Relaxed structures from a DFT study of these cases:
- perovskite SrTiO3 with 4 Ca for Sr in 8 formula units; one quasi-random cell, stress-free
- perovskite CaTiO3; stress-free

They can include metastable forms, forms that only their symmetry keeps from distorting, and reference structures, such as a clean host or a free molecule. Many lattices were held, and may come from another functional. Learned potentials proposed many of the starting structures, and made any amorphous part.

A crystal, started in the perovskite structure (CaSrTi2O6), loosely relaxed in PBEsol with the lattice free:
{"group": "Pm", "cell": {"a": 7.699, "b": 7.697, "c": 7.725, "beta": 90.07}, "sites": [["Ca", "1a", 0.5049, 0, 0.5057], ["Ca", "1b", 0.4826, 0.5, 0.5207], ["Ca", "1b", 0.4888, 0.5, 0.0105], ["Ca", "1b", 0.9914, 0.5, 0.0131], ["O", "1a", 0.2565, 0, 0.2171], ["O", "1a", 0.2727, 0, 0.7803], ["O", "1a", 0.7213, 0, 0.714], ["O", "1a", 0.7333, 0, 0.2847], ["O", "1b", 0.2352, 0.5, 0.7054], ["O", "1b", 0.2539, 0.5, 0.2888], ["O", "1b", 0.7584, 0.5, 0.2057], ["O", "1b", 0.7842, 0.5, 0.7831], ["O", "2c", 0.0015, 0.2299, 0.7202], ["O", "2c", 0.2201, 0.2912, 0.9966], ["O", "2c", 0.2878, 0.2162, 0.4971], ["O", "2c", 0.4996, 0.261, 0.2097], ["O", "2c", 0.5012, 0.2832, 0.7783], ["O", "2c", 0.7161, 0.2893, 0.496], ["O", "2c", 0.7758, 0.2163, 0.9963], ["O", "2c", 0, 0.2477, 0.2721], ["Sr", "1a", 0.0038, 0, 0.497], ["Sr", "1a", 0.0132, 0, 0.0016], ["Sr", "1a", 0.5122, 0, 0.0026], ["Sr", "1b", 0.9852, 0.5, 0.5035], ["Ti", "2c", 0.2481, 0.2538, 0.7576], ["Ti", "2c", 0.2527, 0.2511, 0.2586], ["Ti", "2c", 0.7433, 0.2537, 0.2567], ["Ti", "2c", 0.7486, 0.252, 0.7593]]}

A crystal, started in the perovskite structure (CaSrTi2O6), relaxed in PBEsol with the lattice free:
{"group": "Pmm2", "cell": {"a": 7.664, "b": 7.678, "c": 7.837}, "sites": [["Ca", "1a", 0, 0, 0.5495], ["Ca", "1b", 0, 0.5, 0.5131], ["Ca", "1d", 0.5, 0.5, 0.0555], ["Ca", "1d", 0.5, 0.5, 0.5057], ["O", "2e", 0.2434, 0, 0.767], ["O", "2e", 0.2743, 0, 0.2124], ["O", "2f", 0.2244, 0.5, 0.2731], ["O", "2f", 0.2523, 0.5, 0.6909], ["O", "2g", 0, 0.2355, 0.204], ["O", "2g", 0, 0.2615, 0.7664], ["O", "2h", 0.5, 0.2458, 0.7008], ["O", "2h", 0.5, 0.278, 0.2784], ["O", "4i", 0.2122, 0.2149, 0.4895], ["O", "4i", 0.2846, 0.2857, 0.9866], ["Sr", "1a", 0, 0, 0.9963], ["Sr", "1b", 0, 0.5, 0.0117], ["Sr", "1c", 0.5, 0, 0.4914], ["Sr", "1c", 0.5, 0, 0.9892], ["Ti", "4i", 0.2437, 0.2467, 0.2621], ["Ti", "4i", 0.2546, 0.2573, 0.7553]]}

A crystal, started in the perovskite structure (CaSrTi2O6), relaxed in r2SCAN+rVV10 with the lattice free:
{"group": "Pmm2", "cell": {"a": 7.68, "b": 7.698, "c": 7.829}, "sites": [["Ca", "1a", 0, 0, 0.5458], ["Ca", "1b", 0, 0.5, 0.51], ["Ca", "1d", 0.5, 0.5, 0.0517], ["Ca", "1d", 0.5, 0.5, 0.5044], ["O", "2e", 0.2466, 0, 0.7659], ["O", "2e", 0.2721, 0, 0.214], ["O", "2f", 0.2266, 0.5, 0.2737], ["O", "2f", 0.2495, 0.5, 0.6938], ["O", "2g", 0, 0.2368, 0.2061], ["O", "2g", 0, 0.2577, 0.7668], ["O", "2h", 0.5, 0.2492, 0.7019], ["O", "2h", 0.5, 0.2762, 0.2774], ["O", "4i", 0.213, 0.2163, 0.4898], ["O", "4i", 0.2835, 0.2847, 0.9872], ["Sr", "1a", 0, 0, 0.996], ["Sr", "1b", 0, 0.5, 0.0089], ["Sr", "1c", 0.5, 0, 0.4931], ["Sr", "1c", 0.5, 0, 0.9907], ["Ti", "4i", 0.244, 0.247, 0.2614], ["Ti", "4i", 0.2544, 0.257, 0.7547]]}

A crystal, started in the perovskite structure (CaSrTi2O6), relaxed in LDA with the lattice free:
{"group": "Pmm2", "cell": {"a": 7.606, "b": 7.613, "c": 7.717}, "sites": [["Ca", "1a", 0, 0, 0.5466], ["Ca", "1b", 0, 0.5, 0.5129], ["Ca", "1d", 0.5, 0.5, 0.053], ["Ca", "1d", 0.5, 0.5, 0.5047], ["O", "2e", 0.2402, 0, 0.7684], ["O", "2e", 0.2771, 0, 0.2125], ["O", "2f", 0.2217, 0.5, 0.2753], ["O", "2f", 0.2548, 0.5, 0.6899], ["O", "2g", 0, 0.2336, 0.205], ["O", "2g", 0, 0.2648, 0.7668], ["O", "2h", 0.5, 0.243, 0.7024], ["O", "2h", 0.5, 0.2812, 0.2797], ["O", "4i", 0.2127, 0.2138, 0.4912], ["O", "4i", 0.2842, 0.2862, 0.9891], ["Sr", "1a", 0, 0, 0.9955], ["Sr", "1b", 0, 0.5, 0.0119], ["Sr", "1c", 0.5, 0, 0.4884], ["Sr", "1c", 0.5, 0, 0.9854], ["Ti", "4i", 0.2444, 0.2472, 0.2599], ["Ti", "4i", 0.254, 0.257, 0.7533]]}
